Relaxed point defects in CaNbO4 (P21/c)

Each is one defect in a periodic cell, named by the atoms that it adds and removes. Nearby atoms may have rearranged, and its site needn't be the most stable one. Unless it was free, the lattice is the bulk crystal's, which may come from another functional.

One Ca vacancy (Ca15Nb16O64, charge -2), loosely relaxed in r2SCAN:
95
Lattice="0 11.4089 0 10.1917 5.7045 0.1424 1.3977 5.7045 -11.2193" pbc="T T T"
O 8.974 9.966 -10.945
O 9.351 12.905 -10.896
O 8.954 15.672 -10.925
O 9.383 18.608 -10.912
O 1.621 5.871 -10.481
O 1.614 11.418 -10.484
O 5.443 11.314 -10.117
O 5.437 16.694 -10.065
Nb 3.536 11.309 -9.909
Nb 3.527 17.185 -9.892
Ca 7.596 11.546 -9.798
Ca 5.021 14.344 -9.762
Ca 7.553 17.31 -9.8
Nb 9.169 14.288 -9.588
Nb 9.177 19.981 -9.598
O 7.224 13.892 -9.48
O 7.311 19.595 -9.443
O 11.006 14.434 -8.952
O 11.024 20.131 -8.93
O 3.638 12.784 -8.584
O 3.316 15.727 -8.637
O 3.713 7.053 -8.494
O 3.415 10.05 -8.506
O 8.662 10.041 -8.124
O 9.052 12.786 -8.076
O 8.623 15.72 -8.116
O 9.109 18.461 -8.078
O 1.322 8.443 -7.849
O 1.275 14.157 -7.788
Nb 3.117 14.241 -7.15
O 5.086 14.609 -7.176
Ca 7.174 8.426 -7.083
Nb 3.146 8.541 -7.106
Ca 7.243 14.11 -7.002
Ca 4.695 11.253 -6.859
Ca 4.68 16.95 -6.881
Nb 8.84 11.41 -6.78
Nb 8.825 17.13 -6.788
O 5.045 8.912 -6.725
O 6.876 11.768 -6.715
O 6.866 17.503 -6.743
O 10.66 11.275 -6.091
O 10.635 16.995 -6.06
O 3.192 7.113 -5.779
O 2.782 9.901 -5.785
O 3.293 12.85 -5.793
O 2.916 15.599 -5.812
O 8.284 9.957 -5.312
O 8.66 12.908 -5.286
O 8.23 15.659 -5.318
O 8.646 18.607 -5.281
O 0.864 5.773 -4.916
O 0.868 11.597 -4.916
O 4.724 5.349 -4.404
O 4.716 11.032 -4.409
Nb 2.737 5.699 -4.305
Nb 2.737 11.403 -4.315
Ca 4.369 8.685 -4.21
Ca 6.891 11.546 -4.16
Ca 6.89 5.867 -4.142
Ca 4.323 14.4 -4.119
Nb 8.508 8.571 -3.97
Nb 8.466 14.276 -3.979
O 6.509 13.878 -3.869
O 6.545 8.193 -3.821
O 10.342 8.699 -3.289
O 10.311 14.416 -3.346
O 2.552 4.334 -3.015
O 2.968 7.098 -2.987
O 2.586 10.042 -3.001
O 2.959 12.798 -3.002
O 8.397 7.06 -2.475
O 7.96 10.016 -2.501
O 8.36 12.768 -2.482
O 7.954 15.712 -2.506
O 0.536 8.432 -2.193
O 0.593 2.699 -2.146
O 4.376 3.222 -1.665
Nb 2.378 8.551 -1.495
O 4.361 8.884 -1.514
Nb 2.457 2.835 -1.445
Ca 6.542 8.41 -1.39
Ca 6.519 14.122 -1.371
Ca 3.996 5.576 -1.291
Ca 3.995 11.235 -1.31
Nb 8.174 5.705 -1.165
O 6.203 6.07 -1.156
Nb 8.168 11.418 -1.157
O 6.186 11.777 -1.127
O 9.968 11.265 -0.433
O 9.974 17.011 -0.411
O 2.514 12.755 -0.265
O 2.218 4.263 -0.247
O 2.438 7.153 -0.21
O 2.18 9.907 -0.203

One Nb vacancy (Ca16Nb15O64, charge -3, atomic moments summing to 1.7 μB), loosely relaxed in r2SCAN:
95
Lattice="0 11.4089 0 10.1917 5.7045 0.1424 1.3977 5.7045 -11.2193" pbc="T T T"
O 9.014 10.007 -10.918
O 9.51 12.806 -10.877
O 9.126 15.61 -10.938
O 9.432 18.654 -10.933
O 1.724 16.863 -10.739
O 1.62 11.546 -10.536
O 5.459 11.006 -10.028
Nb 3.519 11.423 -9.929
Ca 4.974 8.64 -9.788
Ca 4.994 14.521 -9.76
O 5.74 16.618 -9.805
Ca 7.742 17.221 -9.793
Ca 7.548 11.543 -9.705
O 7.3 13.854 -9.591
Nb 9.256 14.222 -9.577
O 7.235 19.614 -9.562
Nb 9.184 19.966 -9.574
O 11.015 14.352 -8.795
O 10.935 20.05 -8.781
O 3.296 10.089 -8.599
O 3.714 12.801 -8.591
O 3.187 15.565 -8.592
O 3.624 7.321 -8.547
O 8.6 10.006 -8.117
O 9.035 12.735 -8.094
O 8.687 15.678 -8.121
O 9.007 18.459 -8.11
Ca 4.783 16.978 -7.729
O 1.201 8.552 -7.598
O 1.167 13.99 -7.644
Nb 3.182 8.473 -7.157
Nb 3.123 14.378 -7.205
O 5.137 9.029 -7.083
O 5.14 14.614 -7.11
Ca 7.226 8.407 -7
Ca 7.246 14.12 -7.022
Ca 4.656 11.297 -6.887
Nb 8.826 11.388 -6.764
Nb 8.827 17.093 -6.786
O 6.883 11.799 -6.692
O 6.861 17.477 -6.724
O 10.639 11.275 -6.104
O 10.601 16.982 -6.036
O 2.956 4.234 -5.764
O 3.454 7.15 -5.761
O 2.931 9.955 -5.763
O 3.294 12.844 -5.76
O 8.272 9.946 -5.306
O 8.69 12.919 -5.282
O 8.231 15.664 -5.322
O 8.644 18.608 -5.293
O 0.923 5.918 -4.994
O 0.848 11.551 -4.892
Nb 2.807 5.711 -4.354
O 4.765 11.068 -4.359
Ca 6.799 5.867 -4.323
Nb 2.785 11.434 -4.349
Ca 6.887 11.545 -4.172
Ca 4.328 14.391 -4.162
Ca 4.326 8.752 -4.116
O 4.718 5.3 -4.049
Nb 8.473 8.549 -3.964
Nb 8.449 14.275 -3.978
O 6.52 13.862 -3.87
O 6.526 8.185 -3.843
O 10.262 8.614 -3.227
O 10.229 14.481 -3.235
O 2.438 4.401 -3.019
O 2.88 7.148 -3.041
O 2.555 10.082 -2.987
O 2.904 12.867 -3.012
O 7.956 10.022 -2.517
O 8.341 12.759 -2.497
O 7.825 15.729 -2.48
O 8.294 7.045 -2.448
O 0.469 2.637 -2.06
O 0.437 8.596 -2.059
O 4.387 3.267 -1.657
O 4.375 8.93 -1.6
Nb 2.403 2.832 -1.534
Nb 2.383 8.593 -1.527
Ca 3.905 5.562 -1.428
Ca 6.491 8.553 -1.351
Ca 6.483 14.043 -1.382
Nb 7.889 5.733 -1.168
Nb 8.197 11.411 -1.173
O 6.069 6.179 -1.052
O 6.224 11.712 -1.047
Ca 3.916 11.238 -0.865
O 10.17 16.886 -0.554
O 10.016 11.336 -0.492
O 2.226 4.258 -0.235
O 2.609 7.122 -0.222
O 2.259 9.814 -0.185
O 2.65 12.985 -0.216

One Nb vacancy (Ca16Nb15O64, charge -5), loosely relaxed in r2SCAN:
95
Lattice="0 11.4089 0 10.1917 5.7045 0.1424 1.3977 5.7045 -11.2193" pbc="T T T"
O 8.926 9.945 -10.933
O 9.361 12.915 -10.916
O 9.015 15.64 -10.926
O 9.422 18.637 -10.909
O 1.636 11.552 -10.572
O 1.639 5.816 -10.535
O 5.47 11.006 -9.983
Nb 3.528 11.423 -9.955
Ca 4.996 8.662 -9.756
Ca 7.585 11.562 -9.835
Ca 4.965 14.493 -9.758
Ca 7.729 17.254 -9.759
O 5.744 16.578 -9.745
Nb 9.185 14.237 -9.572
Nb 9.167 19.986 -9.574
O 7.229 13.849 -9.468
O 7.218 19.587 -9.507
O 10.98 14.415 -8.844
O 10.927 20.037 -8.791
O 3.294 10.083 -8.616
O 3.71 12.801 -8.605
O 3.241 15.534 -8.563
O 3.693 7.323 -8.517
O 8.585 10.01 -8.12
O 9.045 12.736 -8.103
O 8.649 15.703 -8.102
O 9.003 18.45 -8.097
O 1.183 8.567 -7.65
O 1.138 13.921 -7.655
Ca 4.798 16.96 -7.674
Nb 3.142 8.489 -7.173
Nb 3.063 14.355 -7.183
O 5.121 9.044 -7.024
Ca 7.219 14.112 -7.001
O 5.092 14.576 -6.95
Ca 7.217 8.419 -6.948
Ca 4.646 11.301 -6.898
Nb 8.823 11.4 -6.771
Nb 8.814 17.105 -6.762
O 6.873 11.785 -6.678
O 6.861 17.497 -6.679
O 10.647 11.301 -6.107
O 10.603 16.959 -6.026
O 3.357 7.163 -5.77
O 2.908 9.957 -5.78
O 3.241 12.805 -5.798
O 2.832 4.188 -5.743
O 8.313 9.956 -5.303
O 8.69 12.914 -5.304
O 8.229 15.655 -5.321
O 8.685 18.625 -5.3
O 0.906 5.908 -4.974
O 0.834 11.524 -4.871
Nb 2.811 5.709 -4.362
O 4.76 11.09 -4.378
Nb 2.776 11.425 -4.353
Ca 4.365 14.373 -4.26
O 4.726 5.272 -4.226
Ca 6.841 5.862 -4.195
Ca 4.34 8.764 -4.18
Ca 6.901 11.529 -4.185
Nb 8.463 14.276 -3.973
O 6.513 8.212 -3.941
Nb 8.5 8.534 -3.944
O 6.527 13.826 -3.902
O 10.282 14.387 -3.29
O 10.301 8.684 -3.22
O 2.884 12.888 -3.063
O 2.448 4.452 -2.989
O 3.007 7.136 -3.039
O 2.556 10.061 -3.005
O 8.313 7.071 -2.531
O 7.911 10.009 -2.507
O 8.331 12.744 -2.492
O 7.888 15.681 -2.549
O 0.529 2.665 -2.066
O 0.522 8.446 -2.13
O 4.423 3.312 -1.788
Nb 2.469 2.855 -1.561
O 4.417 8.946 -1.607
Nb 2.43 8.575 -1.543
Ca 4.009 5.579 -1.428
Ca 6.534 8.378 -1.391
Ca 6.509 14.118 -1.408
Nb 8.168 5.681 -1.151
Nb 8.125 11.405 -1.16
O 6.148 6.095 -1.112
O 6.185 11.789 -1.04
Ca 3.934 11.191 -0.79
O 9.961 11.278 -0.49
O 9.828 16.99 -0.339
O 2.268 4.258 -0.235
O 2.662 7.102 -0.226
O 2.26 9.775 -0.197
O 2.846 13.039 -0.234

One Nb vacancy (Ca16Nb15O64, charge -2, atomic moments summing to 0.9 μB), loosely relaxed in r2SCAN:
95
Lattice="0 11.4089 0 10.1917 5.7045 0.1424 1.3977 5.7045 -11.2193" pbc="T T T"
O 9.053 10.017 -10.924
O 9.106 15.607 -10.923
O 9.428 18.655 -10.946
O 9.525 12.822 -10.847
O 1.714 16.943 -10.704
O 1.593 11.491 -10.509
O 5.446 11.004 -10.031
Nb 3.506 11.413 -9.922
Ca 4.986 8.626 -9.844
Ca 4.931 14.515 -9.766
O 5.737 16.6 -9.785
Ca 7.728 17.254 -9.794
Ca 7.537 11.484 -9.701
O 7.246 13.833 -9.633
Nb 9.12 14.216 -9.598
O 7.252 19.653 -9.554
Nb 9.214 19.969 -9.589
O 11.117 14.347 -8.819
O 10.958 20.02 -8.794
O 3.328 10.076 -8.575
O 3.676 12.797 -8.589
O 3.175 15.562 -8.58
O 3.664 7.338 -8.531
O 8.652 10.016 -8.119
O 9.039 12.766 -8.106
O 8.703 15.661 -8.132
O 9.012 18.446 -8.125
O 1.159 8.565 -7.666
Ca 4.788 16.951 -7.742
O 1.14 13.988 -7.635
Nb 3.086 14.373 -7.186
Nb 3.338 8.505 -7.115
O 5.113 14.571 -7.1
Ca 7.281 8.411 -7.003
O 5.192 9.066 -7.005
Ca 7.223 14.123 -6.972
Ca 4.647 11.362 -6.881
Nb 8.847 11.403 -6.77
Nb 8.831 17.093 -6.791
O 6.895 11.793 -6.718
O 6.873 17.473 -6.74
O 10.675 11.342 -6.131
O 10.608 16.969 -6.051
O 2.953 4.242 -5.754
O 2.905 9.952 -5.779
O 3.246 12.844 -5.754
O 3.47 7.155 -5.75
O 8.316 9.959 -5.316
O 8.688 12.924 -5.29
O 8.235 15.666 -5.325
O 8.653 18.608 -5.302
O 0.935 5.945 -5.004
O 0.84 11.486 -4.895
O 4.743 11.069 -4.387
Nb 2.809 5.705 -4.334
Ca 6.797 5.874 -4.324
Nb 2.762 11.434 -4.338
Ca 6.878 11.536 -4.182
Ca 4.314 14.388 -4.168
Ca 4.314 8.76 -4.081
O 4.722 5.303 -4.032
Nb 8.495 8.553 -3.972
Nb 8.455 14.276 -3.98
O 6.533 8.208 -3.857
O 6.518 13.863 -3.881
O 10.281 8.599 -3.237
O 10.231 14.478 -3.234
O 2.435 4.396 -3.009
O 2.872 7.148 -3.03
O 2.537 10.076 -2.985
O 2.897 12.868 -3.012
O 7.974 10.021 -2.525
O 8.338 12.768 -2.496
O 7.83 15.741 -2.488
O 8.297 7.062 -2.438
O 0.468 2.628 -2.065
O 0.427 8.593 -2.055
O 4.384 3.266 -1.641
O 4.36 8.915 -1.605
Nb 2.397 2.825 -1.535
Nb 2.363 8.577 -1.521
Ca 3.911 5.559 -1.416
Ca 6.485 8.55 -1.408
Ca 6.481 14.043 -1.395
Nb 7.907 5.73 -1.176
Nb 8.191 11.415 -1.184
O 6.22 11.695 -1.052
O 6.095 6.18 -1.036
Ca 3.902 11.221 -0.859
O 9.995 11.3 -0.467
O 10.169 16.953 -0.525
O 2.214 4.242 -0.225
O 2.578 7.103 -0.218
O 2.242 9.8 -0.18
O 2.647 12.966 -0.217

One Nb vacancy (Ca16Nb15O64, charge -4, atomic moments summing to 0.8 μB), loosely relaxed in r2SCAN:
95
Lattice="0 11.4089 0 10.1917 5.7045 0.1424 1.3977 5.7045 -11.2193" pbc="T T T"
O 8.977 9.965 -10.934
O 9.4 12.894 -10.91
O 9.045 15.633 -10.933
O 9.429 18.639 -10.921
O 1.593 5.816 -10.564
O 1.633 11.547 -10.552
O 5.473 11.004 -10.01
Nb 3.531 11.423 -9.946
Ca 4.986 8.65 -9.779
Ca 7.583 11.557 -9.792
Ca 4.97 14.504 -9.771
O 5.743 16.594 -9.776
Ca 7.733 17.246 -9.775
Nb 9.204 14.236 -9.575
Nb 9.177 19.977 -9.581
O 7.248 13.854 -9.496
O 7.227 19.598 -9.539
O 10.996 14.383 -8.843
O 10.933 20.049 -8.797
O 3.306 10.083 -8.611
O 3.728 12.803 -8.6
O 3.226 15.541 -8.572
O 3.667 7.326 -8.529
O 8.592 10.007 -8.125
O 9.049 12.733 -8.104
O 8.67 15.698 -8.109
O 9.008 18.457 -8.104
O 1.153 13.949 -7.662
Ca 4.795 16.971 -7.699
O 1.19 8.555 -7.645
Nb 3.152 8.483 -7.164
Nb 3.084 14.361 -7.184
Ca 7.222 8.407 -6.988
O 5.129 9.027 -7.027
Ca 7.223 14.119 -7.019
O 5.103 14.603 -6.98
Ca 4.647 11.291 -6.892
Nb 8.823 11.398 -6.779
Nb 8.83 17.102 -6.774
O 6.878 11.793 -6.685
O 6.87 17.486 -6.701
O 10.635 11.287 -6.097
O 10.606 16.971 -6.023
O 3.38 7.151 -5.767
O 2.911 9.953 -5.772
O 3.262 12.812 -5.788
O 2.859 4.2 -5.743
O 8.282 9.947 -5.307
O 8.691 12.915 -5.3
O 8.236 15.658 -5.319
O 8.662 18.614 -5.289
O 0.897 5.904 -4.969
O 0.84 11.535 -4.87
Nb 2.802 5.71 -4.355
O 4.766 11.076 -4.372
Nb 2.782 11.425 -4.352
Ca 6.824 5.856 -4.27
O 4.723 5.283 -4.162
Ca 4.335 8.754 -4.157
Ca 6.892 11.542 -4.176
Ca 4.352 14.382 -4.235
Nb 8.486 8.55 -3.96
Nb 8.467 14.264 -3.985
O 6.527 8.178 -3.864
O 6.53 13.849 -3.886
O 10.263 14.423 -3.27
O 10.277 8.645 -3.224
O 2.439 4.439 -2.992
O 2.963 7.141 -3.036
O 2.563 10.067 -2.995
O 2.897 12.88 -3.048
O 8.335 7.042 -2.479
O 7.928 10.011 -2.511
O 8.338 12.749 -2.495
O 7.876 15.702 -2.515
O 0.505 2.647 -2.067
O 0.487 8.496 -2.103
O 4.413 3.298 -1.739
Nb 2.445 2.849 -1.556
O 4.404 8.931 -1.591
Nb 2.406 8.582 -1.533
Ca 3.98 5.576 -1.428
Ca 6.525 8.44 -1.365
Ca 6.499 14.08 -1.399
Nb 8.078 5.693 -1.185
Nb 8.153 11.406 -1.163
O 6.163 6.103 -1.07
O 6.199 11.762 -1.051
Ca 3.922 11.207 -0.826
O 9.977 11.293 -0.482
O 9.948 16.962 -0.412
O 2.252 4.257 -0.235
O 2.644 7.109 -0.223
O 2.243 9.795 -0.198
O 2.753 13.013 -0.229

One O vacancy (Ca16Nb16O63, charge +2), loosely relaxed in r2SCAN:
95
Lattice="0 11.4089 0 10.1917 5.7045 0.1424 1.3977 5.7045 -11.2193" pbc="T T T"
O 9.065 9.969 -10.917
O 9.428 12.926 -10.888
O 8.961 15.687 -10.902
O 9.282 18.615 -10.914
O 1.607 5.808 -10.624
Nb 3.007 11.412 -10.063
O 5.393 16.779 -10.029
Nb 3.412 17.084 -9.918
Ca 7.783 11.588 -9.785
Ca 7.573 17.278 -9.763
O 11.281 17.3 -9.819
Ca 4.977 8.563 -9.666
Ca 5.04 14.391 -9.734
Nb 9.191 14.289 -9.583
Nb 9.17 19.988 -9.579
O 7.184 8.273 -9.547
O 7.22 13.847 -9.537
O 11.032 14.439 -8.936
O 11.003 20.092 -8.929
O 3.346 10.065 -8.771
O 3.673 12.69 -8.73
O 3.605 7.054 -8.561
O 3.244 15.712 -8.632
O 8.622 10.023 -8.131
O 9.041 12.779 -8.087
O 8.585 15.723 -8.122
O 8.972 18.495 -8.091
O 1.286 8.494 -7.795
O 1.281 14.044 -7.823
O 5.044 8.947 -7.256
O 5.046 14.548 -7.249
Nb 3.104 8.55 -7.103
Nb 3.095 14.221 -7.133
Ca 7.228 8.441 -6.952
Ca 7.234 14.087 -7.001
Ca 4.642 11.285 -6.914
Ca 4.692 16.934 -6.924
Nb 8.825 11.407 -6.774
Nb 8.816 17.113 -6.783
O 6.848 11.742 -6.734
O 6.855 17.503 -6.669
O 10.681 11.288 -6.169
O 10.648 16.967 -6.121
O 3.337 7.165 -5.787
O 2.914 9.933 -5.821
O 3.254 12.84 -5.795
O 2.937 15.601 -5.835
O 8.329 9.972 -5.295
O 8.664 12.882 -5.28
O 8.256 15.645 -5.317
O 8.693 18.612 -5.266
O 0.927 5.822 -5.028
O 0.898 11.505 -4.978
O 4.676 11.086 -4.358
O 4.711 5.334 -4.338
Nb 2.734 5.706 -4.34
Nb 2.714 11.413 -4.276
Ca 6.899 5.889 -4.201
Ca 4.345 8.725 -4.092
Ca 6.882 11.51 -4.127
Ca 4.372 14.378 -4.125
Nb 8.545 8.573 -3.961
Nb 8.491 14.26 -3.983
O 6.559 8.312 -3.87
O 6.558 13.831 -3.829
O 10.379 8.662 -3.26
O 10.328 14.405 -3.31
O 2.524 4.391 -2.985
O 2.927 7.121 -3.018
O 2.559 10.042 -2.97
O 2.895 12.841 -2.947
O 8.299 7.076 -2.482
O 7.916 15.732 -2.521
O 8.121 10.004 -2.422
O 8.453 12.757 -2.414
O 0.582 8.416 -2.178
O 0.612 2.803 -2.095
O 4.403 14.617 -1.697
O 4.352 8.862 -1.56
Nb 2.471 2.886 -1.496
Ca 4.054 5.609 -1.534
Nb 2.397 8.508 -1.49
Ca 6.565 8.433 -1.355
Ca 6.566 14.112 -1.388
Ca 3.987 11.24 -1.304
Nb 8.156 5.703 -1.19
O 6.225 11.695 -1.249
Nb 8.165 11.423 -1.128
O 6.174 6.053 -0.979
O 10.006 16.998 -0.571
O 2.2 9.868 -0.183
O 2.581 12.92 -0.15
O 2.609 4.363 -0.082
O 2.631 7.043 -0.147
O 10.079 11.272 -0.047

One O vacancy (Ca16Nb16O63, charge +3, atomic moments summing to 2.5 μB), loosely relaxed in r2SCAN:
95
Lattice="0 11.4089 0 10.1917 5.7045 0.1424 1.3977 5.7045 -11.2193" pbc="T T T"
O 8.926 15.689 -10.906
O 9.372 18.582 -10.872
O 9.135 9.969 -10.832
O 9.322 12.896 -10.849
O 1.532 11.524 -10.595
Nb 3.055 17.113 -10.121
O 5.465 10.95 -9.984
Nb 3.59 11.391 -9.928
O 5.217 16.963 -9.878
Ca 7.639 11.515 -9.838
Ca 4.989 8.494 -9.75
Ca 5.003 14.545 -9.731
Ca 7.46 17.282 -9.712
Nb 9.112 14.31 -9.568
Nb 9.209 19.922 -9.551
O 7.182 13.909 -9.461
O 7.244 19.612 -9.473
O 10.938 14.426 -8.897
O 11.031 20.031 -8.875
O 3.212 7.113 -8.76
O 3.046 15.785 -8.769
O 3.219 10.064 -8.644
O 3.685 12.81 -8.622
O 8.642 10.006 -8.064
O 8.638 15.694 -8.058
O 9.004 12.756 -8.048
O 9.067 18.474 -8.014
O 1.122 8.599 -7.719
O 1.28 14.091 -7.736
O 5.034 14.74 -7.35
O 4.978 8.753 -7.323
Ca 4.608 17.071 -7.306
Nb 2.999 8.529 -7.159
Nb 3.129 14.275 -7.144
Ca 7.196 8.418 -7.015
Ca 4.663 11.207 -6.953
Ca 7.183 14.149 -6.968
O 6.804 17.466 -6.933
Nb 8.724 11.414 -6.778
Nb 8.681 17.122 -6.755
O 6.817 11.782 -6.667
O 10.811 17.105 -6.159
O 10.729 11.28 -6.074
O 2.999 4.266 -5.851
O 3.245 7.108 -5.839
O 2.935 9.901 -5.834
O 3.346 12.883 -5.808
O 8.238 9.93 -5.279
O 8.646 12.92 -5.258
O 8.332 15.714 -5.25
O 8.565 18.546 -5.245
O 0.855 11.543 -5.011
O 0.778 5.721 -4.928
O 4.769 11.035 -4.425
Nb 2.909 5.697 -4.338
Nb 2.861 11.402 -4.31
O 4.788 5.347 -4.213
Ca 4.405 8.67 -4.123
Ca 6.924 11.609 -4.136
Ca 4.392 14.396 -4.079
Nb 8.451 8.537 -3.944
Nb 8.584 14.29 -3.931
Ca 6.978 5.741 -3.762
O 6.606 14.068 -3.761
O 6.547 8.076 -3.731
O 10.306 8.729 -3.368
O 10.467 14.21 -3.384
O 2.538 4.341 -3.076
O 2.97 7.114 -3.023
O 2.583 10.055 -3.043
O 2.945 12.809 -3.023
O 7.901 10.004 -2.468
O 8.368 12.747 -2.451
O 8.545 7.038 -2.321
O 8.38 15.692 -2.328
O 0.561 2.792 -2.231
O 0.655 8.377 -2.207
O 4.339 3.202 -1.611
O 4.4 8.916 -1.619
Nb 2.375 2.889 -1.539
Nb 2.472 8.509 -1.521
Ca 4.122 5.534 -1.36
Ca 6.58 8.271 -1.357
Ca 6.597 14.32 -1.341
O 6.366 5.845 -1.222
Ca 3.941 11.303 -1.241
Nb 7.99 11.427 -1.164
O 6.115 11.865 -1.11
Nb 8.543 5.7 -0.964
O 10.051 11.292 -0.499
O 2.435 12.844 -0.252
O 2.211 4.237 -0.224
O 2.654 7.129 -0.183
O 2.246 9.923 -0.238
O 0.005 11.406 -0.009

One interstitial Ca atom (Ca17Nb16O64, charge +2), loosely relaxed in r2SCAN:
97
Lattice="0 11.4089 0 10.1917 5.7045 0.1424 1.3977 5.7045 -11.2193" pbc="T T T"
Ca 1.483 8.267 -11.216
O 9.143 9.974 -10.89
O 9.444 13.066 -10.893
O 8.792 15.67 -10.852
O 9.452 18.574 -10.868
O 1.602 11.361 -10.614
O 1.566 5.982 -10.468
O 5.385 11.001 -10.043
O 5.422 16.767 -10.012
Nb 3.43 11.383 -9.939
Nb 3.479 17.067 -9.892
Ca 7.58 11.445 -9.751
Ca 5.064 8.687 -9.708
Ca 4.986 14.361 -9.7
Ca 7.576 17.338 -9.74
Nb 9.259 19.967 -9.566
Nb 8.941 14.306 -9.481
O 7.277 19.673 -9.545
O 7.102 13.741 -9.441
O 10.906 14.52 -8.93
O 11.069 20.047 -8.877
O 3.607 7.093 -8.616
O 3.263 9.993 -8.635
O 3.62 12.761 -8.585
O 3.256 15.722 -8.603
O 8.696 9.987 -8.091
O 9.018 12.769 -8.068
O 8.474 15.71 -8.07
O 9.031 18.461 -8.077
O 1.225 8.448 -7.827
O 1.272 14.092 -7.721
O 5.039 8.862 -7.188
O 5.058 14.624 -7.177
Nb 3.057 8.546 -7.131
Nb 3.107 14.226 -7.072
Ca 7.246 8.437 -6.95
Ca 4.71 11.214 -6.928
Ca 7.188 14.065 -6.867
Ca 4.714 16.979 -6.885
Nb 8.869 11.388 -6.764
O 6.895 11.716 -6.683
Nb 8.838 17.132 -6.735
O 6.883 17.527 -6.651
O 10.699 11.276 -6.099
O 10.669 16.993 -6.073
O 2.923 4.198 -5.789
O 3.258 7.137 -5.794
O 2.882 9.907 -5.819
O 3.365 12.842 -5.758
O 8.333 9.959 -5.273
O 8.698 12.882 -5.259
O 8.285 15.649 -5.291
O 8.712 18.596 -5.247
O 0.971 11.547 -4.955
O 0.928 5.814 -4.949
O 4.751 10.948 -4.45
O 4.744 5.384 -4.407
Nb 2.766 5.726 -4.317
Nb 2.815 11.375 -4.314
Ca 6.927 5.87 -4.165
Ca 6.902 11.53 -4.162
Ca 4.457 14.439 -4.207
Ca 4.38 8.653 -4.131
Nb 8.545 8.571 -3.951
Nb 8.532 14.257 -3.974
O 6.576 8.205 -3.847
O 6.581 13.871 -3.849
O 10.386 8.705 -3.304
O 10.364 14.392 -3.325
O 2.655 4.317 -3.002
O 2.951 7.091 -2.962
O 2.596 10.051 -2.976
O 3.204 12.791 -2.976
O 7.992 15.744 -2.482
O 8.392 7.084 -2.431
O 8.002 9.986 -2.43
O 8.413 12.761 -2.414
O 0.73 2.583 -2.237
O 0.576 8.442 -2.171
Nb 2.658 2.831 -1.615
O 4.518 3.306 -1.52
Nb 2.393 8.538 -1.49
O 4.357 8.872 -1.535
Ca 6.544 8.41 -1.373
Ca 6.648 14.129 -1.351
Ca 4.037 5.625 -1.278
Ca 4.008 11.205 -1.272
Nb 8.164 5.71 -1.145
Nb 8.1 11.407 -1.139
O 6.174 11.801 -1.129
O 6.234 6.073 -0.995
O 10.058 17.228 -0.493
O 9.894 10.738 -0.414
O 2.174 4.068 -0.197
O 2.557 7.128 -0.164
O 2.17 9.892 -0.167
O 2.509 12.847 -0.223

One interstitial Nb atom (Ca16Nb17O64, charge +1), loosely relaxed in r2SCAN:
97
Lattice="0 11.4089 0 10.1917 5.7045 0.1424 1.3977 5.7045 -11.2193" pbc="T T T"
O 9.55 15.789 -10.953
O 9.522 18.645 -10.967
O 9.07 10 -10.834
O 1.597 5.711 -10.682
O 9.385 12.855 -10.715
O 1.813 11.563 -10.234
O 5.526 10.834 -10.024
O 11.409 14.331 -10.042
Nb 3.356 17.097 -9.87
Nb 3.718 11.474 -9.752
O 7.473 14.396 -9.77
Ca 7.649 11.571 -9.735
O 5.345 16.962 -9.733
Ca 7.646 17.086 -9.685
O 7.323 19.543 -9.653
Ca 5.212 14.581 -9.62
Nb 9.273 19.915 -9.569
Ca 5.087 8.527 -9.53
Nb 9.613 14.164 -9.301
O 11.081 20.027 -8.846
O 3.357 7.129 -8.577
O 3.179 15.715 -8.615
O 3.348 10.03 -8.531
O 4.046 12.788 -8.448
O 8.62 9.999 -8.075
O 8.927 12.791 -8.08
O 8.937 15.715 -8.066
O 9.042 18.493 -8.069
O 1.417 13.95 -7.773
O 0.969 8.463 -7.729
Nb 2.714 8.517 -7.195
O 5.119 14.827 -7.214
O 5.056 8.657 -7.128
Nb 3.22 14.261 -7.065
Ca 4.712 5.767 -6.922
Ca 7.224 8.342 -6.828
Ca 4.743 11.012 -6.804
Ca 7.25 14.22 -6.808
Nb 8.806 11.337 -6.727
O 6.868 11.804 -6.662
Nb 8.987 17.141 -6.739
O 6.996 17.355 -6.631
O 10.865 17.128 -6.19
O 10.666 11.192 -6.15
O 2.946 4.202 -5.772
O 3.054 7.143 -5.8
O 2.867 9.88 -5.789
O 3.435 12.853 -5.736
O 8.321 10.03 -5.239
O 8.783 12.923 -5.24
O 8.608 15.759 -5.216
O 8.87 18.669 -5.215
O 0.848 5.705 -4.98
O 0.987 11.566 -4.991
O 4.728 10.937 -4.365
O 6.562 14.143 -4.43
O 4.664 5.49 -4.35
Nb 2.674 5.727 -4.312
O 6.557 8.108 -4.308
Nb 2.783 11.302 -4.327
Ca 6.833 11.649 -4.301
Ca 6.914 5.792 -4.223
Ca 4.373 8.568 -4.21
Ca 4.395 14.503 -4.176
Nb 8.507 14.299 -3.962
Nb 8.416 8.563 -3.914
O 2.545 4.289 -3.004
O 10.142 8.813 -2.96
O 2.973 12.815 -2.97
O 10.205 14.28 -3.035
O 2.837 7.079 -2.927
O 2.503 10.066 -2.935
O 7.467 10.045 -2.555
O 7.79 12.919 -2.531
O 7.776 15.75 -2.457
O 8.103 7.162 -2.404
O 0.566 8.4 -1.942
O 0.4 2.86 -1.781
O 4.381 8.862 -1.652
Nb 2.532 2.737 -1.616
O 4.38 3.25 -1.533
O 9.819 11.197 -1.532
Nb 2.454 8.516 -1.433
Ca 3.999 5.574 -1.322
Ca 3.954 11.205 -1.288
Nb 7.897 11.458 -1.304
Nb 8.058 5.729 -1.129
Ca 6.492 14.21 -1.044
O 6.115 6.088 -0.892
Ca 6.503 8.469 -0.925
O 6.022 11.708 -0.767
O 9.957 17.003 -0.625
O 2.1 4.234 -0.225
Nb 0.071 4.397 -0.17
O 2.568 12.875 -0.194
O 2.748 7.16 -0.051
O 2.374 9.919 -0.125
